Relaxed structures: amorphous Ta40Hf35Mg25 oxide

A learned potential made each cell by melting and quenching, and DFT then relaxed it at 0 K.

A cell of the glass, with its volume free (Hf12Mg9O68Ta14), relaxed in r2SCAN+rVV10:
103
Lattice="10.8095 0 0 0 10.8095 0 0 0 10.8095" pbc="T T T"
Hf 2.151 8.875 0.031
Hf 7.718 7.665 0.148
Hf 2.914 1.319 0.349
O 4.293 8.542 0.325
O 2.41 6.701 0.447
O 3.409 3.355 0.612
O 7.076 9.757 0.638
Ta 7.652 4.683 0.854
O 9.025 6.073 0.88
O 4.789 0.537 1.085
O 0.43 8.315 1.168
O 2.04 10.461 1.208
Mg 8.476 0.206 1.326
O 6.427 6.312 1.308
Ta 4.4 6.806 1.284
O 0.721 4.831 1.703
O 1.717 1.996 1.993
O 8.958 3.688 2.078
O 8.335 8.263 2.15
Mg 1.391 6.763 2.166
O 10.202 10.649 2.216
Hf 2.449 3.826 2.446
O 4.138 5.26 2.379
O 2.977 8.012 2.359
O 7.313 1.315 2.477
O 6.619 4.038 2.546
O 5.388 7.96 2.684
Ta 10.129 8.662 2.671
Hf 1.228 0.35 3.035
Mg 5.042 1.037 2.997
O 10.523 6.901 3.23
O 4.089 2.789 3.278
Hf 10.254 4.827 3.398
Mg 7.032 7.033 3.459
O 3.274 10.727 3.495
Ta 7.856 2.736 3.564
Ta 4.034 8.992 3.616
O 2.153 5.771 3.704
O 0.875 9.228 3.901
Ta 5.171 4.361 3.967
O 1.145 3.595 4.125
O 8.436 5.671 4.092
O 5.732 10.136 4.082
O 9.458 3.121 4.499
O 5.733 5.984 4.543
O 9.186 9.507 4.485
O 6.503 3.252 4.911
O 0.527 0.786 4.957
O 7.826 1.071 5.017
Ta 7.378 9.993 5.081
O 3.492 8.193 5.161
O 7.289 7.995 5.349
O 3.787 4.46 5.383
Ta 1.856 5.108 5.423
O 10.788 5.57 5.373
Hf 0.019 9.827 5.703
Mg 0.092 2.546 5.754
Hf 8.894 6.316 5.934
Mg 6.919 2.052 6.487
O 1.542 3.612 6.643
O 5.111 1.525 6.736
O 9.949 7.895 6.673
O 1.444 9.008 6.91
O 7.06 10.018 6.896
Mg 4.673 5.108 6.986
O 2.273 6.316 6.964
O 9.157 4.711 7.128
Ta 3.129 8.138 7.095
O 4.784 7.015 7.259
O 4.422 9.575 7.363
O 2.428 1.131 7.46
O 7.502 6.442 7.482
Hf 6.417 8.108 7.489
O 10.02 10.294 7.568
O 0.01 2.189 7.854
Ta 4.157 0.619 7.967
O 7.834 2.616 8.071
O 5.932 4.277 8.176
Ta 1.818 2.852 8.388
O 3.348 4.39 8.369
Ta 7.873 4.526 8.484
Ta 10.497 8.367 8.478
O 2.797 7.959 8.988
Hf 10.473 0.696 9.143
O 5.857 0.53 9.245
O 0.445 6.81 9.217
O 3.74 2.157 9.291
Hf 2.381 5.949 9.299
O 8.98 8.298 9.516
O 6.287 8.447 9.464
O 1.149 4.31 9.553
O 0.664 9.673 9.579
Mg 7.381 1.757 9.711
O 3.449 10.475 9.82
Hf 4.76 3.872 9.894
O 7.297 5.824 9.939
O 1.282 1.625 9.956
O 8.914 4 10.108
O 4.408 5.79 10.338
O 8.95 0.856 10.352
Ta 5.422 10.03 10.584
O 6.518 3.297 10.726
Mg 10.53 4.962 10.766

A cell of the glass, with its volume free (Hf12Mg8O67Ta14), relaxed in r2SCAN+rVV10:
101
Lattice="10.9162 0 0 0 10.9162 0 0 0 10.9162" pbc="T T T"
Hf 7.158 0.927 0.037
O 8.949 0.573 0.678
Ta 0.192 4.441 0.711
O 0.134 2.55 0.824
Hf 7.435 3.993 0.917
O 5.3 4.501 0.998
O 2.313 0.751 1.066
O 8.169 5.921 1.391
O 5.714 7.304 1.351
O 3.951 9.307 1.408
O 6.151 10.708 1.429
O 6.625 2.233 1.589
Hf 1.878 9.624 1.878
Ta 9.952 1.51 2.02
Ta 5.616 8.944 2.22
O 10.761 10.148 2.173
O 8.861 3.023 2.341
O 7.743 8.718 2.254
O 2.668 3.534 2.437
O 0.33 5.089 2.426
Ta 4.448 4.11 2.692
O 1.822 7.954 2.887
O 4.431 1.979 3.072
Ta 9.285 9.255 3.087
Hf 6.201 1.122 3.178
O 0.485 1.623 3.234
Mg 8.102 6.512 3.175
Ta 2.394 1.633 3.28
O 6.467 4.506 3.339
O 4.167 5.884 3.303
O 9.933 7.531 3.285
O 8.805 0.445 3.507
O 2.625 10.714 3.459
O 4.866 8.43 3.921
O 6.248 10.241 3.938
Mg 8.084 3.537 4.225
O 8.987 5.213 4.337
Hf 10.817 5.833 4.291
Hf 3.098 7.504 4.308
O 6.915 7.063 4.59
O 4.37 3.986 4.784
O 6.507 2.205 4.865
O 8.586 9.259 4.893
O 2.336 2.19 5.044
Ta 5.664 5.657 4.977
O 1.925 6.066 5.111
O 9.275 2.295 5.243
Mg 2.351 4.174 5.437
O 0.291 4.156 5.455
Hf 6.553 8.92 5.451
Ta 9.05 0.37 5.574
O 4.503 6.744 5.873
O 2.566 8.694 5.861
O 10.606 10.311 5.94
O 10.559 7.076 5.982
Ta 5.215 2.789 6.249
O 6.303 4.581 6.38
O 7.417 10.828 6.377
O 4.384 1.049 6.605
Ta 10.293 3.096 6.785
Mg 1.585 7.208 6.834
Mg 2.481 1.761 6.974
O 3.482 3.568 7.082
O 7.557 7.84 7.065
O 5.459 9.438 7.165
O 9.766 1.219 7.386
Ta 9.508 7.699 7.387
Hf 3.421 9.659 7.38
Mg 6.035 0.512 7.648
O 9.019 4.03 7.607
O 1.884 0.055 7.664
O 6.266 2.466 7.748
O 1.047 3.032 7.753
Hf 10.822 10.489 8.046
O 0.342 8.326 8.21
O 9.051 9.452 8.228
O 1.732 5.814 8.261
O 2.883 8.189 8.507
Mg 7.317 3.929 8.568
O 9.32 6.372 8.624
Ta 2.609 4.172 8.809
Hf 6.986 8.863 8.792
O 4.271 4.824 9.297
O 6.716 10.755 9.335
O 3.773 10.562 9.414
O 2.784 2.283 9.502
O 5.474 7.911 9.616
O 0.401 0.439 9.767
Hf 1.542 7.286 9.842
O 7.093 5.424 10.022
Ta 2.241 0.598 10.112
O 7.379 2.77 10.214
O 8.094 8.135 10.352
Mg 3.838 8.832 10.363
O 1.691 4.593 10.517
Hf 5.107 6.176 10.614
Ta 8.812 6.444 10.57
O 9.385 4.398 10.803
O 3.23 6.898 10.814
O 1.758 9.174 10.771
O 10.76 6.581 10.907

A cell of the glass, with its volume free (Hf12Mg9O68Ta14), relaxed in r2SCAN+rVV10:
103
Lattice="10.9496 0 0 0 10.9496 0 0 0 10.9496" pbc="T T T"
Hf 1.091 3.6 0.128
O 5.676 8.593 0.086
O 10.026 4.149 0.212
O 7.68 5.136 0.346
O 7.727 10.069 0.285
Mg 4.666 6.87 0.429
Hf 6.46 0.864 0.601
O 4.668 1.749 0.564
O 8.808 7.985 0.691
Ta 9.418 6.163 0.763
O 2.244 2.071 0.952
O 4.829 4.903 0.956
O 2.853 7.257 1.131
Ta 1.381 8.28 1.226
O 2.291 9.932 1.153
O 0.241 6.415 1.328
O 8.233 1.201 1.518
Ta 3.832 3.342 1.458
O 2.166 4.54 1.487
O 10.662 10.307 1.503
O -0.001 2.19 1.795
Hf 7.052 8.632 1.839
O 6.088 6.906 1.92
Hf 1.604 0.611 2.068
Hf 6.588 4.938 2.104
O 5.904 10.449 2.196
O 5.594 3.064 2.536
O 8.651 6.008 2.534
O 8.25 3.596 2.635
Ta 9.332 2.016 2.71
Mg 1.339 5.658 2.864
O 3.565 0.581 2.998
O 0.707 8.312 3.052
O 8.523 9.176 3.141
O 3.321 3.354 3.362
Hf 10.368 9.754 3.646
Ta 4.514 9.916 3.622
O 3.278 8.59 3.795
O 0.732 0.437 3.892
O 10.661 5.191 3.905
O 6.093 8.792 3.958
O 9.079 0.582 4.077
O 6.867 5.455 4.093
Hf 4.742 2.066 4.164
Ta 8.788 4.839 4.217
Mg 7.356 10.424 4.201
O 6.739 1.462 4.41
O 9.615 2.878 4.551
O 2.119 5.926 4.69
Mg 6.294 7.07 5.098
O 4.724 10.909 5.248
Mg 0.435 1.839 5.39
O 2.964 1.839 5.356
Mg 2.888 3.974 5.381
O 4.962 3.528 5.614
Hf 2.77 7.65 5.605
O 10.177 9.47 5.628
Ta 8.186 1.79 5.698
O 7.774 3.703 5.733
O 9.191 5.886 5.787
O 0.98 3.625 5.855
Hf 0.377 5.433 5.903
O 4.573 7.312 6.074
O 7.667 10.726 6.232
O 7.702 7.95 6.32
O 2.576 9.544 6.31
Ta 2.955 0.4 6.572
O 9.769 1.482 6.798
O 6.496 5.774 6.929
Ta 8.839 9.255 6.915
Ta 6.184 3.89 7.012
O 1.359 7.04 7.028
O 1.224 0.894 7.13
O 6.86 2.012 7.19
O 3.03 4.833 7.207
Mg 5.986 0.239 7.522
O 10.474 5.299 7.775
Hf 8.47 6.262 7.78
Mg 5.427 7.29 7.837
O 4.092 0.897 7.938
O 9.85 7.899 7.851
O 5.604 9.304 8.036
O 7.832 4.361 8.439
Ta 10.801 1.421 8.514
O 5.06 3.698 8.544
Hf 0.385 6.774 8.824
O 8.51 9.861 8.829
Ta 3.399 4.914 8.976
O 7.185 7.45 8.957
O 0.958 2.666 9.259
O 4.351 6.48 9.338
O 9.268 2.131 9.412
O 6.101 0.295 9.644
Mg 4.506 1.992 9.556
Ta 6.684 9.226 9.571
O 10.926 10.873 9.578
O 1.618 5.404 9.72
O 9.491 6.256 9.751
Ta 8.362 3.666 10.103
O 3.233 3.477 10.271
O 0.37 8.312 10.44
O 6.958 2.685 10.707
Hf 9.738 9.72 10.741

A cell of the glass, with its volume free (Hf12Mg9O68Ta14), relaxed in r2SCAN+rVV10:
103
Lattice="10.9604 0 0 0 10.9604 0 0 0 10.9604" pbc="T T T"
O 8.722 5.761 0.092
O 9.783 10.283 0.188
O 5.79 5.648 0.415
O 2.854 6.606 0.423
O 6.071 2.767 0.815
Mg 0.992 7.197 0.8
Ta 7.28 1.293 1.247
O 9.113 1.722 1.166
O 0.082 5.391 1.226
O 7.171 10.282 1.246
Mg 8.863 9.097 1.424
Mg 1.421 3.934 1.588
Mg 4.272 5.919 1.581
O 1.065 10.752 1.646
Ta 4.304 2.445 1.725
O 10.262 7.714 1.691
O 3.921 8.981 1.66
O 3.368 4.059 1.821
Ta 9.253 6.136 2.092
O 5.636 0.894 2.445
O 7.489 6.933 2.354
O 3.229 1.09 2.633
O 9.207 4.346 2.626
O 0.78 2.451 2.775
Hf 4.549 10.222 3.04
O 7.713 1.925 3.12
Hf 9.682 2.494 3.052
O 5.267 3.212 3.434
O 8.395 9.25 3.384
Hf 1.42 0.608 3.453
O 4.377 6.061 3.552
O 10.27 0.515 3.781
O 5.657 8.687 3.86
O 9.42 6.635 4.039
Ta 7.254 7.709 4.081
O 2.908 9.694 4.093
Mg 3.504 7.681 4.345
Hf 6.287 1.663 4.534
O 1.719 6.862 4.524
O 10.787 8.959 4.597
Ta 4.7 4.591 4.714
Ta 9.208 10.269 4.774
O 4.835 0.324 4.91
O 3.037 3.946 4.931
O 9.506 2.846 5.032
O 6.68 6.268 5.079
Ta 0.011 7.154 5.097
O 7.693 0.351 5.2
O 1.722 0.558 5.545
O 0.054 5.118 5.835
O 5.996 3.168 5.875
O 8.266 8.422 5.894
Hf 3.427 10.33 6.092
O 4.013 8.348 6.209
Mg 2.058 4.892 6.366
O 4.417 5.58 6.379
Ta 9.873 3.762 6.604
O 9.888 10.478 6.612
O 8.199 4.642 6.729
Mg 7.57 6.445 6.839
O 10.79 7.69 6.939
O 0.22 2.347 7.121
Hf 0.634 0.338 7.332
O 1.899 9.726 7.387
O 2.208 6.495 7.552
Ta 4.358 7.01 7.6
Ta 9.105 8.806 7.743
O 4.493 10.908 7.713
Hf 6.937 3.293 7.75
O 8.644 2.401 7.991
O 6.169 7.196 7.973
O 2.361 4.067 8.15
O 2.386 1.46 8.254
O 10.599 4.531 8.414
O 8.657 7.145 8.422
Hf 1.226 8.106 8.435
O 7.73 9.82 8.543
O 5.325 2.47 8.818
O 10.623 9.433 8.795
Hf 1.025 2.898 8.967
O 3.255 7.994 8.986
O 6.982 4.711 9.114
O 4.445 5.61 9.1
Ta 4.019 1.04 9.179
O 0.18 0.934 9.421
Hf 2.531 5.605 9.543
Mg 9.205 1.576 9.842
O 0.587 6.556 9.773
Hf 6.852 6.612 10.048
Mg 5.475 4.006 10.23
O 5.556 8.332 10.231
O 2.637 10.81 10.19
O 7.433 0.868 10.275
Ta 10.33 5.027 10.293
Ta 6.881 9.834 10.292
O 10.188 3.187 10.422
O 5.054 10.695 10.364
O 1.487 4.15 10.552
O 1.411 8.758 10.628
Hf 3.655 9.067 10.691
O 7.909 8.281 10.793
Ta 0.604 10.488 10.82
O 3.697 2.216 10.89

A cell of the glass, with its volume free (Hf12Mg8O67Ta14), relaxed in r2SCAN+rVV10:
101
Lattice="10.8516 0 0 0 10.8516 0 0 0 10.8516" pbc="T T T"
O 9.397 6.8 0.159
Hf 10.726 5.17 0.336
O 0.374 0.915 0.473
Ta 7.486 3.893 0.517
O 6.843 5.671 0.514
O 6.102 2.581 0.602
O 0.872 3.426 0.912
O 1.062 8.03 1.046
O 3.508 3.538 1.089
Ta 6.132 0.596 1.21
Mg 7.709 7.337 1.16
Mg 10.053 2.359 1.283
O 9.173 4.159 1.266
Hf 0.348 9.828 1.266
O 8.21 0.705 1.397
O 5.561 9.689 1.42
Hf 2.222 1.781 1.478
O 4.301 1.124 1.608
Mg 2.196 4.859 1.695
O 2.078 10.6 1.921
Mg 5.031 3.133 2.25
O 0.381 5.589 2.378
Mg 3.819 9.897 2.404
O 6.793 4.052 2.574
O 7.466 6.904 3.008
O 10.252 10.011 3.026
O 6.47 1.158 3.145
O 3.839 8.07 3.063
O 9.917 1.966 3.237
O 1.898 2.449 3.316
O 3.056 5.168 3.359
Hf 8.52 0.441 3.489
O 7.656 9.496 3.462
Ta 7.075 5.382 3.939
O 9.865 7.542 3.922
O 4.583 2.761 4.104
O 3.856 0.055 4.167
Ta 10.769 5.734 4.232
O 9.059 4.903 4.27
O 5.305 5.86 4.301
Ta 3.543 6.839 4.327
O 1.54 7.248 4.393
Hf 0.344 8.995 4.621
O 1.135 0.116 4.666
Hf 8.111 8.124 4.745
Ta 5.36 1.116 4.792
Hf 0.317 2.039 4.819
Hf 2.882 3.703 4.769
O 0.826 4.105 4.83
O 7.189 0.456 5.318
O 9.568 0.79 5.5
O 7.518 6.4 5.612
O 2.458 1.936 5.795
Ta 2.64 0.013 5.921
O 3.188 5.341 5.941
O 4.066 7.998 5.867
O 9.538 9.182 5.863
O 5.833 2.336 6.217
O 10.648 6.346 6.169
O 1.631 9.169 6.238
O 4.639 10.754 6.354
O 7.039 9.141 6.475
Ta 8.412 10.693 6.701
Mg 8.928 5.668 6.782
O 10.827 2.663 6.859
Ta 5.221 8.892 7.115
O 8.419 3.795 7.196
Mg 1.03 7.447 7.221
O 5.792 4.804 7.403
Ta 6.549 3.144 7.728
O 2.174 0.353 7.769
Hf 3.821 5.652 7.827
O 8.054 1.365 7.938
O 5.39 7.205 8.041
Ta 9.738 2.892 8.309
O 2.883 4.018 8.417
O 8.348 6.684 8.361
O 2.543 7.101 8.408
O 8.706 9.74 8.455
O 4.725 9.661 8.663
O 10.433 1.006 8.847
O 5.349 2.398 8.931
O 0.081 7.768 8.945
O 10.417 4.329 9.282
Hf 6.546 6.128 9.336
Ta 1.363 0.555 9.412
O 7.331 4.19 9.449
Ta 9.181 8.013 9.484
O 4.724 5.244 9.739
Hf 3.924 3.371 9.923
O 1.551 9.68 10.031
Hf 8.592 0.374 10.055
O 2.655 1.683 10.187
O 7.094 7.974 10.23
O 6.638 0.092 10.259
O 8.834 2.37 10.33
Ta 2.114 7.675 10.293
Mg 5.438 9.09 10.367
O 1.789 5.829 10.801
O 3.791 8.033 10.808
O 9.5 9.538 10.85

A cell of the glass, with its volume free (Hf12Mg9O68Ta14), relaxed in r2SCAN+rVV10:
103
Lattice="10.9157 0 0 0 10.9157 0 0 0 10.9157" pbc="T T T"
O 7.684 9.866 0.037
O 8.611 2.448 0.104
Hf 2.168 3.25 0.227
O 4.674 10.19 0.338
O 4.159 2.6 0.625
O 9.669 0.297 0.813
Ta 9.849 3.652 0.753
Ta 0.934 8.086 0.913
Mg 0.838 0.465 1.029
Ta 7.82 0.625 1.1
O 2.717 8.274 1.226
O 0.197 6.305 1.296
O 5.894 8.057 1.327
O 2.726 4.742 1.446
O 0.483 2.586 1.459
Hf 5.717 3.558 1.512
O 6.592 5.432 1.764
O 6.925 2.129 1.986
O 9.17 4.202 2.44
Hf 4.194 8.771 2.487
O 1.824 0.115 2.74
O 0.28 8.535 2.655
O 4.33 6.656 2.769
O 7.83 10.711 2.863
Ta 6.749 6.967 3
O 8.548 7.179 2.999
O 4.575 10.596 3.096
Ta 3.273 5.182 3.171
Mg 1.138 1.902 3.336
O 4.747 3.908 3.272
Mg 10.503 6.727 3.359
O 10.52 0.477 3.641
O 5.902 8.555 3.87
O 2.395 3.356 4.045
O 1.581 5.812 4.015
O 2.798 8.546 4.139
Hf 1.002 9.823 4.095
O 8.249 2.03 4.33
Ta 9.163 3.725 4.267
O 10.819 2.944 4.407
Ta 8.873 0.163 4.485
O 6.585 5.891 4.516
Ta 5.576 10.456 4.71
Mg 4.105 2.755 4.842
O 5.5 1.434 4.858
O 10.066 5.312 5.049
O 3.846 5.895 5.194
O 9.884 9.575 5.245
O 0.644 7.874 5.351
Hf 1.166 4.243 5.537
Ta 2.456 7.212 5.627
O 7.358 10.429 5.66
O 7.955 4.027 5.772
Mg 6.789 2.441 5.851
O 1.601 10.763 5.89
O 4.449 10.099 6.042
O 9.576 1.031 6.236
Hf 5.649 5.676 6.247
O 5.234 3.643 6.358
O 8.664 7.169 6.45
O 2.622 3.065 6.574
O 1.639 5.797 6.709
O 5.629 7.626 6.823
Hf 10.214 8.353 6.8
O 10.615 3.64 6.927
Hf 9.063 5.153 7.046
O 2.82 8.126 7.223
O 7.43 1.771 7.555
O 7.164 5.634 7.745
Mg 4.477 9.138 7.712
Mg 7.631 10.748 7.67
Ta 1.63 10.834 7.727
Ta 9.746 2.036 7.754
Ta 3.849 3.627 7.886
O 4.256 5.461 7.937
Hf 7.258 7.714 7.913
O 0.674 1.441 8.21
O 8.789 9.137 8.153
O 0.39 9.504 8.207
O 10.268 6.397 8.252
O 8.796 3.599 8.581
O 6.25 9.603 8.606
O 3.326 10.807 8.591
O 4.953 2.298 8.779
Mg 3.031 6.817 8.789
O 9.189 0.663 9.035
O 2.698 3.848 9.35
Hf 7.052 2.626 9.377
O 4.406 8.006 9.556
O 7.094 7.386 9.884
O 1.505 6.904 10.049
Ta 10.679 6.139 10.088
Hf 9.617 9.837 10.067
Hf 4.189 0.936 10.28
O 0.355 4.205 10.409
O 6.431 1.127 10.55
O 6.278 4.092 10.462
Ta 5.815 8.82 10.455
O 9.948 7.858 10.558
O 2.233 1.253 10.746
O 9.05 5.211 10.836
Mg 7.18 5.757 10.845
O 0.614 9.75 10.896
